Relaxed structures from a DFT study of the solute Cd on the (111) surface of Pd (Fm-3m); unreconstructed, with the A step (close-packed, with a square microfacet), on the vicinal (557) surface with terraces 13.4 Å wide, one Cd per 8.2 Å of step

They can include metastable forms, forms that only their symmetry keeps from distorting, and reference structures, such as a clean host or a free molecule. Many lattices were held, and may come from another functional.

A slab (28 Pd atoms), relaxed in PBEsol with the first 14 atoms held:
28
Lattice="2.7395 0 0 1.3697 13.6287 0 0 0 24.5" pbc="T T F"
Pd 3.424 9.292 5.493
Pd 2.055 11.633 5.883
Pd 2.055 0.344 6.272
Pd 0.685 2.684 6.662
Pd 2.055 5.025 7.051
Pd 3.424 7.365 7.44
Pd 2.055 9.705 7.83
Pd 3.424 12.046 8.219
Pd 0.685 0.757 8.608
Pd 2.055 3.097 8.998
Pd 0.685 5.438 9.387
Pd 2.055 7.778 9.777
Pd 3.424 10.118 10.166
Pd 2.055 12.459 10.555
Pd 2.055 1.175 10.928
Pd 0.685 3.529 11.31
Pd 2.055 5.876 11.734
Pd 3.424 8.186 12.131
Pd 2.055 10.525 12.494
Pd 3.424 12.862 12.872
Pd 0.685 1.575 13.235
Pd 2.055 3.933 13.603
Pd 0.685 6.283 14.146
Pd 2.055 8.613 14.464
Pd 3.424 10.933 14.834
Pd 2.055 13.247 15.208
Pd 2.055 1.92 15.558
Pd 0.685 4.226 15.873

A slab (1 Cd and 83 Pd atoms), relaxed in PBEsol with the first 42 atoms held:
84
Lattice="8.2184 0 0 4.1092 13.6287 0 0 0 24.5" pbc="T T F"
Pd 3.424 9.292 5.493
Pd 6.164 9.292 5.493
Pd 8.903 9.292 5.493
Pd 4.794 11.633 5.883
Pd 7.534 11.633 5.883
Pd 10.273 11.633 5.883
Pd 2.055 0.344 6.272
Pd 4.794 0.344 6.272
Pd 7.534 0.344 6.272
Pd 3.424 2.684 6.662
Pd 6.164 2.684 6.662
Pd 8.903 2.684 6.662
Pd 2.055 5.025 7.051
Pd 4.794 5.025 7.051
Pd 7.534 5.025 7.051
Pd 3.424 7.365 7.44
Pd 6.164 7.365 7.44
Pd 8.903 7.365 7.44
Pd 4.794 9.705 7.83
Pd 7.534 9.705 7.83
Pd 10.273 9.705 7.83
Pd 6.164 12.046 8.219
Pd 8.903 12.046 8.219
Pd 11.643 12.046 8.219
Pd 0.685 0.757 8.608
Pd 3.424 0.757 8.608
Pd 6.164 0.757 8.608
Pd 2.055 3.097 8.998
Pd 4.794 3.097 8.998
Pd 7.534 3.097 8.998
Pd 3.424 5.438 9.387
Pd 6.164 5.438 9.387
Pd 8.903 5.438 9.387
Pd 4.794 7.778 9.777
Pd 7.534 7.778 9.777
Pd 10.273 7.778 9.777
Pd 3.424 10.118 10.166
Pd 6.164 10.118 10.166
Pd 8.903 10.118 10.166
Pd 4.794 12.459 10.555
Pd 7.534 12.459 10.555
Pd 10.273 12.459 10.555
Pd 2.055 1.172 10.926
Pd 4.794 1.172 10.926
Pd 7.534 1.171 10.924
Pd 3.424 3.526 11.309
Pd 6.165 3.525 11.308
Pd 8.902 3.525 11.308
Pd 2.055 5.872 11.73
Pd 4.794 5.872 11.73
Pd 7.534 5.87 11.729
Pd 3.424 8.186 12.126
Pd 6.164 8.186 12.123
Pd 8.903 8.186 12.123
Pd 4.785 10.523 12.525
Pd 7.534 10.527 12.486
Pd 10.282 10.523 12.525
Pd 11.643 12.843 12.902
Pd 6.162 12.86 12.872
Pd 8.905 12.86 12.872
Pd 0.684 1.571 13.231
Pd 3.424 1.577 13.234
Pd 6.165 1.571 13.231
Pd 2.053 3.929 13.603
Pd 4.796 3.929 13.603
Pd 7.534 3.921 13.602
Pd 3.424 6.273 14.132
Pd 6.171 6.265 14.132
Pd 8.897 6.265 14.132
Pd 4.805 8.578 14.455
Pd 7.534 8.608 14.455
Pd 10.262 8.578 14.455
Pd 6.177 10.934 14.834
Pd 8.891 10.934 14.834
Cd 3.424 10.888 15.084
Pd 4.808 13.28 15.214
Pd 7.534 13.263 15.197
Pd 10.259 13.28 15.214
Pd 2.061 1.948 15.562
Pd 4.788 1.948 15.562
Pd 7.534 1.932 15.559
Pd 6.166 4.24 15.877
Pd 8.901 4.24 15.877
Pd 3.424 4.251 15.875

A slab (1 Cd and 83 Pd atoms), relaxed in PBEsol with the first 42 atoms held:
84
Lattice="8.2184 0 0 4.1092 13.6287 0 0 0 24.5" pbc="T T F"
Pd 3.424 9.292 5.493
Pd 6.164 9.292 5.493
Pd 8.903 9.292 5.493
Pd 4.794 11.633 5.883
Pd 7.534 11.633 5.883
Pd 10.273 11.633 5.883
Pd 2.055 0.344 6.272
Pd 4.794 0.344 6.272
Pd 7.534 0.344 6.272
Pd 3.424 2.684 6.662
Pd 6.164 2.684 6.662
Pd 8.903 2.684 6.662
Pd 2.055 5.025 7.051
Pd 4.794 5.025 7.051
Pd 7.534 5.025 7.051
Pd 3.424 7.365 7.44
Pd 6.164 7.365 7.44
Pd 8.903 7.365 7.44
Pd 4.794 9.705 7.83
Pd 7.534 9.705 7.83
Pd 10.273 9.705 7.83
Pd 6.164 12.046 8.219
Pd 8.903 12.046 8.219
Pd 11.643 12.046 8.219
Pd 0.685 0.757 8.608
Pd 3.424 0.757 8.608
Pd 6.164 0.757 8.608
Pd 2.055 3.097 8.998
Pd 4.794 3.097 8.998
Pd 7.534 3.097 8.998
Pd 3.424 5.438 9.387
Pd 6.164 5.438 9.387
Pd 8.903 5.438 9.387
Pd 4.794 7.778 9.777
Pd 7.534 7.778 9.777
Pd 10.273 7.778 9.777
Pd 3.424 10.118 10.166
Pd 6.164 10.118 10.166
Pd 8.903 10.118 10.166
Pd 4.794 12.459 10.555
Pd 7.534 12.459 10.555
Pd 10.273 12.459 10.555
Pd 2.054 1.175 10.925
Pd 4.794 1.176 10.923
Pd 7.535 1.175 10.925
Pd 3.421 3.531 11.315
Pd 6.167 3.531 11.315
Pd 8.903 3.531 11.32
Pd 4.794 5.876 11.728
Pd 2.05 5.874 11.752
Pd 7.539 5.874 11.752
Pd 3.423 8.191 12.126
Pd 6.165 8.191 12.126
Pd 8.903 8.183 12.146
Pd 4.794 10.535 12.493
Pd 7.533 10.532 12.487
Pd 10.274 10.532 12.487
Pd 6.166 12.867 12.871
Pd 8.903 12.86 12.868
Pd 11.641 12.867 12.871
Pd 0.685 1.573 13.233
Pd 3.428 1.569 13.226
Pd 6.16 1.569 13.226
Pd 2.052 3.924 13.626
Pd 4.794 3.933 13.607
Pd 7.536 3.924 13.626
Pd 3.44 6.29 14.132
Pd 6.149 6.29 14.132
Cd 8.903 6.288 14.347
Pd 4.794 8.629 14.454
Pd 7.51 8.656 14.461
Pd 10.296 8.656 14.461
Pd 8.903 10.94 14.832
Pd 3.431 10.957 14.84
Pd 6.157 10.957 14.84
Pd 4.794 13.249 15.209
Pd 7.541 13.244 15.21
Pd 10.265 13.244 15.21
Pd 2.07 1.887 15.553
Pd 4.794 1.917 15.554
Pd 7.518 1.887 15.553
Pd 3.426 4.218 15.883
Pd 6.162 4.218 15.883
Pd 8.903 4.106 15.972

A slab (1 Cd and 83 Pd atoms), relaxed in PBEsol with the first 42 atoms held:
84
Lattice="8.2184 0 0 4.1092 13.6287 0 0 0 24.5" pbc="T T F"
Pd 3.424 9.292 5.493
Pd 6.164 9.292 5.493
Pd 8.903 9.292 5.493
Pd 4.794 11.633 5.883
Pd 7.534 11.633 5.883
Pd 10.273 11.633 5.883
Pd 2.055 0.344 6.272
Pd 4.794 0.344 6.272
Pd 7.534 0.344 6.272
Pd 3.424 2.684 6.662
Pd 6.164 2.684 6.662
Pd 8.903 2.684 6.662
Pd 2.055 5.025 7.051
Pd 4.794 5.025 7.051
Pd 7.534 5.025 7.051
Pd 3.424 7.365 7.44
Pd 6.164 7.365 7.44
Pd 8.903 7.365 7.44
Pd 4.794 9.705 7.83
Pd 7.534 9.705 7.83
Pd 10.273 9.705 7.83
Pd 6.164 12.046 8.219
Pd 8.903 12.046 8.219
Pd 11.643 12.046 8.219
Pd 0.685 0.757 8.608
Pd 3.424 0.757 8.608
Pd 6.164 0.757 8.608
Pd 2.055 3.097 8.998
Pd 4.794 3.097 8.998
Pd 7.534 3.097 8.998
Pd 3.424 5.438 9.387
Pd 6.164 5.438 9.387
Pd 8.903 5.438 9.387
Pd 4.794 7.778 9.777
Pd 7.534 7.778 9.777
Pd 10.273 7.778 9.777
Pd 3.424 10.118 10.166
Pd 6.164 10.118 10.166
Pd 8.903 10.118 10.166
Pd 4.794 12.459 10.555
Pd 7.534 12.459 10.555
Pd 10.273 12.459 10.555
Pd 2.054 1.176 10.929
Pd 4.794 1.177 10.928
Pd 7.534 1.176 10.929
Pd 3.421 3.526 11.308
Pd 6.167 3.526 11.308
Pd 8.903 3.53 11.327
Pd 2.057 5.866 11.737
Pd 4.794 5.874 11.735
Pd 7.531 5.866 11.737
Pd 3.424 8.186 12.126
Pd 6.164 8.186 12.126
Pd 8.903 8.19 12.111
Pd 4.794 10.525 12.491
Pd 7.534 10.526 12.491
Pd 10.273 10.526 12.491
Pd 6.164 12.863 12.871
Pd 8.903 12.864 12.871
Pd 11.643 12.863 12.871
Pd 0.685 1.58 13.239
Pd 3.423 1.578 13.238
Pd 6.165 1.578 13.238
Pd 2.047 3.94 13.65
Pd 4.794 3.937 13.595
Pd 7.541 3.94 13.65
Pd 3.428 6.283 14.147
Pd 6.161 6.283 14.147
Pd 8.903 6.298 14.121
Pd 4.794 8.611 14.46
Pd 7.534 8.609 14.457
Pd 10.273 8.609 14.457
Pd 3.426 10.925 14.831
Pd 6.162 10.925 14.831
Pd 8.903 10.92 14.831
Pd 4.794 13.246 15.198
Pd 7.538 13.228 15.205
Pd 10.269 13.228 15.205
Pd 2.054 1.912 15.564
Pd 4.794 1.913 15.555
Pd 7.534 1.912 15.564
Pd 3.453 4.221 15.894
Pd 6.136 4.221 15.894
Cd 8.903 4.317 16.066

A slab (1 Cd and 84 Pd atoms), relaxed in PBEsol with the first 42 atoms held:
85
Lattice="8.2184 0 0 4.1092 13.6287 0 0 0 24.5" pbc="T T F"
Pd 3.424 9.292 5.493
Pd 6.164 9.292 5.493
Pd 8.903 9.292 5.493
Pd 4.794 11.633 5.883
Pd 7.534 11.633 5.883
Pd 10.273 11.633 5.883
Pd 2.055 0.344 6.272
Pd 4.794 0.344 6.272
Pd 7.534 0.344 6.272
Pd 3.424 2.684 6.662
Pd 6.164 2.684 6.662
Pd 8.903 2.684 6.662
Pd 2.055 5.025 7.051
Pd 4.794 5.025 7.051
Pd 7.534 5.025 7.051
Pd 3.424 7.365 7.44
Pd 6.164 7.365 7.44
Pd 8.903 7.365 7.44
Pd 4.794 9.705 7.83
Pd 7.534 9.705 7.83
Pd 10.273 9.705 7.83
Pd 6.164 12.046 8.219
Pd 8.903 12.046 8.219
Pd 11.643 12.046 8.219
Pd 0.685 0.757 8.608
Pd 3.424 0.757 8.608
Pd 6.164 0.757 8.608
Pd 2.055 3.097 8.998
Pd 4.794 3.097 8.998
Pd 7.534 3.097 8.998
Pd 3.424 5.438 9.387
Pd 6.164 5.438 9.387
Pd 8.903 5.438 9.387
Pd 4.794 7.778 9.777
Pd 7.534 7.778 9.777
Pd 10.273 7.778 9.777
Pd 3.424 10.118 10.166
Pd 6.164 10.118 10.166
Pd 8.903 10.118 10.166
Pd 4.794 12.459 10.555
Pd 7.534 12.459 10.555
Pd 10.273 12.459 10.555
Pd 2.054 1.173 10.929
Pd 4.795 1.173 10.929
Pd 7.534 1.173 10.927
Pd 3.424 3.519 11.307
Pd 6.166 3.526 11.318
Pd 8.901 3.526 11.318
Pd 2.059 5.87 11.726
Pd 4.79 5.87 11.726
Pd 7.534 5.869 11.722
Pd 3.424 8.187 12.138
Pd 6.168 8.191 12.134
Pd 8.899 8.191 12.134
Pd 4.795 10.524 12.495
Pd 7.534 10.514 12.508
Pd 10.272 10.524 12.495
Pd 6.165 12.859 12.871
Pd 8.902 12.859 12.871
Pd 11.643 12.862 12.872
Pd 0.684 1.575 13.24
Pd 3.424 1.572 13.241
Pd 6.165 1.575 13.24
Pd 2.058 3.929 13.613
Pd 4.791 3.929 13.613
Pd 7.534 3.936 13.628
Pd 3.424 6.29 14.15
Pd 6.126 6.282 14.096
Pd 8.941 6.282 14.096
Pd 4.792 8.624 14.478
Pd 7.534 8.616 14.537
Pd 10.275 8.624 14.478
Pd 3.424 10.944 14.834
Pd 6.161 10.939 14.839
Pd 8.906 10.939 14.839
Pd 7.534 13.247 15.208
Pd 4.795 13.258 15.207
Pd 10.272 13.258 15.207
Pd 2.053 1.931 15.564
Pd 4.795 1.931 15.564
Pd 7.534 1.937 15.568
Pd 3.424 4.24 15.884
Pd 6.147 4.25 15.919
Pd 8.92 4.25 15.919
Cd 7.534 6.595 16.404

A slab (1 Cd and 84 Pd atoms), relaxed in PBEsol with the first 42 atoms held:
85
Lattice="8.2184 0 0 4.1092 13.6287 0 0 0 24.5" pbc="T T F"
Pd 3.424 9.292 5.493
Pd 6.164 9.292 5.493
Pd 8.903 9.292 5.493
Pd 4.794 11.633 5.883
Pd 7.534 11.633 5.883
Pd 10.273 11.633 5.883
Pd 2.055 0.344 6.272
Pd 4.794 0.344 6.272
Pd 7.534 0.344 6.272
Pd 3.424 2.684 6.662
Pd 6.164 2.684 6.662
Pd 8.903 2.684 6.662
Pd 2.055 5.025 7.051
Pd 4.794 5.025 7.051
Pd 7.534 5.025 7.051
Pd 3.424 7.365 7.44
Pd 6.164 7.365 7.44
Pd 8.903 7.365 7.44
Pd 4.794 9.705 7.83
Pd 7.534 9.705 7.83
Pd 10.273 9.705 7.83
Pd 6.164 12.046 8.219
Pd 8.903 12.046 8.219
Pd 11.643 12.046 8.219
Pd 0.685 0.757 8.608
Pd 3.424 0.757 8.608
Pd 6.164 0.757 8.608
Pd 2.055 3.097 8.998
Pd 4.794 3.097 8.998
Pd 7.534 3.097 8.998
Pd 3.424 5.438 9.387
Pd 6.164 5.438 9.387
Pd 8.903 5.438 9.387
Pd 4.794 7.778 9.777
Pd 7.534 7.778 9.777
Pd 10.273 7.778 9.777
Pd 3.424 10.118 10.166
Pd 6.164 10.118 10.166
Pd 8.903 10.118 10.166
Pd 4.794 12.459 10.555
Pd 7.534 12.459 10.555
Pd 10.273 12.459 10.555
Pd 2.054 1.176 10.929
Pd 4.794 1.172 10.93
Pd 7.534 1.176 10.929
Pd 3.425 3.526 11.31
Pd 6.163 3.526 11.31
Pd 8.903 3.528 11.31
Pd 2.057 5.873 11.733
Pd 4.794 5.874 11.733
Pd 7.532 5.873 11.733
Pd 3.427 8.187 12.135
Pd 6.161 8.187 12.135
Pd 8.903 8.188 12.128
Pd 4.794 10.525 12.497
Pd 7.534 10.526 12.498
Pd 10.273 10.526 12.498
Pd 6.164 12.86 12.877
Pd 8.903 12.863 12.884
Pd 11.642 12.86 12.877
Pd 0.685 1.566 13.242
Pd 3.424 1.569 13.24
Pd 6.164 1.569 13.24
Pd 2.054 3.927 13.601
Pd 4.794 3.929 13.6
Pd 7.534 3.927 13.601
Pd 3.425 6.279 14.141
Pd 6.163 6.279 14.141
Pd 8.903 6.274 14.138
Pd 4.794 8.605 14.48
Pd 7.539 8.597 14.465
Pd 10.267 8.597 14.465
Pd 3.393 10.911 14.841
Pd 6.195 10.911 14.841
Pd 8.903 10.927 14.842
Pd 7.534 13.25 15.226
Pd 10.272 13.25 15.226
Pd 4.794 13.283 15.229
Pd 2.061 1.937 15.567
Pd 4.794 1.928 15.561
Pd 7.527 1.937 15.567
Pd 3.427 4.238 15.872
Pd 6.161 4.238 15.872
Pd 8.903 4.235 15.872
Cd 4.794 11.34 17.076

A slab (1 Cd and 84 Pd atoms), relaxed in PBEsol with the first 42 atoms held:
85
Lattice="8.2184 0 0 4.1092 13.6287 0 0 0 24.5" pbc="T T F"
Pd 3.424 9.292 5.493
Pd 6.164 9.292 5.493
Pd 8.903 9.292 5.493
Pd 4.794 11.633 5.883
Pd 7.534 11.633 5.883
Pd 10.273 11.633 5.883
Pd 2.055 0.344 6.272
Pd 4.794 0.344 6.272
Pd 7.534 0.344 6.272
Pd 3.424 2.684 6.662
Pd 6.164 2.684 6.662
Pd 8.903 2.684 6.662
Pd 2.055 5.025 7.051
Pd 4.794 5.025 7.051
Pd 7.534 5.025 7.051
Pd 3.424 7.365 7.44
Pd 6.164 7.365 7.44
Pd 8.903 7.365 7.44
Pd 4.794 9.705 7.83
Pd 7.534 9.705 7.83
Pd 10.273 9.705 7.83
Pd 6.164 12.046 8.219
Pd 8.903 12.046 8.219
Pd 11.643 12.046 8.219
Pd 0.685 0.757 8.608
Pd 3.424 0.757 8.608
Pd 6.164 0.757 8.608
Pd 2.055 3.097 8.998
Pd 4.794 3.097 8.998
Pd 7.534 3.097 8.998
Pd 3.424 5.438 9.387
Pd 6.164 5.438 9.387
Pd 8.903 5.438 9.387
Pd 4.794 7.778 9.777
Pd 7.534 7.778 9.777
Pd 10.273 7.778 9.777
Pd 3.424 10.118 10.166
Pd 6.164 10.118 10.166
Pd 8.903 10.118 10.166
Pd 4.794 12.459 10.555
Pd 7.534 12.459 10.555
Pd 10.273 12.459 10.555
Pd 2.055 1.172 10.927
Pd 4.794 1.175 10.926
Pd 7.534 1.175 10.926
Pd 3.424 3.526 11.31
Pd 6.164 3.524 11.311
Pd 8.904 3.526 11.31
Pd 2.055 5.874 11.734
Pd 4.795 5.874 11.733
Pd 7.532 5.874 11.733
Pd 3.426 8.185 12.132
Pd 6.164 8.188 12.141
Pd 8.902 8.185 12.132
Pd 4.794 10.524 12.498
Pd 7.533 10.524 12.498
Pd 10.273 10.524 12.497
Pd 6.164 12.861 12.876
Pd 8.904 12.859 12.878
Pd 11.642 12.859 12.878
Pd 0.684 1.571 13.234
Pd 3.425 1.571 13.234
Pd 6.164 1.564 13.24
Pd 2.055 3.928 13.602
Pd 4.796 3.925 13.6
Pd 7.532 3.925 13.6
Pd 3.431 6.269 14.141
Pd 6.164 6.275 14.148
Pd 8.897 6.269 14.141
Pd 4.796 8.604 14.479
Pd 7.531 8.604 14.479
Pd 10.273 8.571 14.462
Pd 3.455 10.947 14.846
Pd 6.164 10.934 14.839
Pd 8.873 10.947 14.846
Pd 4.799 13.261 15.216
Pd 7.529 13.261 15.216
Pd 10.273 13.251 15.23
Pd 2.055 1.931 15.56
Pd 4.793 1.924 15.562
Pd 7.534 1.924 15.562
Pd 3.426 4.228 15.873
Pd 6.164 4.226 15.872
Pd 8.901 4.228 15.873
Cd 10.273 9.822 16.83
